Relaxed structures: CdSe/Cd0.3125Mg0.6875Se on Zn0.375Cd0.625Se(001)

Each layer is strained to the substrate's lattice, and an alloy is one quasirandom cell.

Bulk Cd0.3125Mg0.6875Se, strained in its (001) plane (5 Cd, 11 Mg and 16 Se atoms), relaxed in r2SCAN+rVV10:
32
Lattice="8.4004 0 0 0 8.4004 0 0 0 12.1169" pbc="T T T"
Cd 4.198 8.384 0.742
Cd 0.005 4.21 0.779
Mg 4.18 4.22 0.752
Cd 0.015 8.381 0.759
Se 2.152 4.2 2.325
Se 6.237 4.257 2.284
Se 6.303 8.355 2.332
Se 2.109 8.399 2.363
Mg 2.102 2.107 3.815
Cd 6.292 2.12 3.841
Mg 2.103 6.293 3.817
Mg 6.298 6.293 3.828
Se 4.204 6.299 5.307
Se 8.398 6.295 5.3
Se 0.054 2.102 5.366
Se 4.139 2.102 5.378
Mg 4.204 4.225 6.817
Mg 8.384 4.221 6.814
Mg 4.213 8.377 6.814
Mg 8.388 8.377 6.813
Se 6.296 4.201 8.313
Se 2.095 4.263 8.268
Se 2.104 8.339 8.272
Se 6.298 8.396 8.321
Cd 2.12 2.102 9.794
Mg 6.295 2.101 9.803
Mg 2.109 6.299 9.813
Mg 6.295 6.296 9.81
Se 8.36 2.099 11.312
Se 4.198 6.246 11.299
Se 0.005 6.293 11.264
Se 4.255 2.153 11.354

A superlattice of the two layers (33 Cd, 15 Mg and 48 Se atoms), relaxed in r2SCAN:
96
Lattice="8.4004 0 0 0 8.4004 0 0 0 37.2887" pbc="T T T"
Cd 0.007 4.213 0.814
Cd 4.193 4.214 0.819
Cd 0.006 8.387 0.799
Cd 4.193 8.386 0.813
Se 2.098 4.208 2.417
Se 6.302 4.203 2.398
Se 2.095 8.393 2.409
Se 6.304 8.398 2.391
Cd 2.099 2.098 3.994
Cd 6.301 2.098 3.987
Cd 2.099 6.302 4.009
Cd 6.301 6.302 3.994
Se 4.202 2.099 5.583
Se 8.398 2.1 5.585
Se 4.204 6.301 5.591
Se 8.396 6.301 5.593
Cd 4.201 0.002 7.18
Cd 8.399 0.002 7.181
Cd 4.201 4.198 7.18
Cd 8.399 4.198 7.181
Se 2.1 0 8.773
Se 6.3 0 8.775
Se 2.1 4.2 8.774
Se 6.3 4.199 8.776
Cd 2.099 2.099 10.367
Cd 6.302 2.099 10.367
Cd 2.099 6.301 10.367
Cd 6.302 6.301 10.367
Se 0 2.095 11.963
Se 4.201 2.098 11.957
Se 0 6.304 11.964
Se 4.2 6.302 11.959
Cd 4.202 4.199 13.545
Cd 8.399 4.199 13.55
Cd 4.202 0.001 13.552
Cd 8.398 0 13.564
Se 2.103 4.194 15.137
Se 6.298 4.196 15.145
Se 2.107 0.004 15.152
Se 6.293 0.002 15.16
Cd 2.114 2.105 16.744
Cd 2.114 6.293 16.726
Cd 6.287 6.293 16.741
Cd 6.286 2.105 16.751
Se 0.003 2.102 18.324
Se 0.008 6.296 18.307
Se 4.196 2.154 18.368
Se 4.192 6.241 18.353
Cd 0.013 4.204 19.913
Mg 4.181 4.205 19.894
Cd 0.019 8.393 19.898
Cd 4.187 8.393 19.882
Se 6.239 4.256 21.412
Se 2.106 0.001 21.518
Se 2.158 4.2 21.469
Se 6.3 8.356 21.463
Mg 2.103 2.113 22.953
Cd 6.291 2.121 22.967
Mg 2.106 6.289 22.957
Mg 6.297 6.291 22.952
Se 4.209 6.3 24.432
Se 8.395 6.296 24.423
Se 0.055 2.106 24.491
Se 4.139 2.104 24.504
Mg 4.208 4.222 25.928
Mg 8.389 4.221 25.927
Mg 4.211 8.381 25.925
Mg 8.39 8.382 25.924
Se 6.299 4.203 27.411
Se 2.1 4.27 27.368
Se 2.104 8.337 27.374
Se 6.297 8.397 27.418
Cd 2.118 2.106 28.886
Mg 6.291 2.103 28.886
Mg 2.111 6.3 28.909
Mg 6.289 6.296 28.898
Se 0.002 6.297 30.337
Se 8.35 2.102 30.392
Se 4.259 2.154 30.438
Se 4.199 6.241 30.382
Mg 4.188 4.217 31.949
Cd 4.197 8.381 31.939
Cd 0.004 4.217 31.97
Cd 0.01 8.381 31.954
Se 2.157 4.205 33.509
Se 6.237 4.268 33.476
Se 6.3 8.339 33.529
Se 2.106 8.395 33.558
Mg 2.103 2.113 34.986
Cd 6.29 2.119 35.011
Mg 2.106 6.287 35.009
Mg 6.296 6.287 35.035
Se 0.057 2.108 36.512
Se 4.135 2.103 36.529
Se 0.007 6.292 36.471
Se 4.195 6.297 36.485
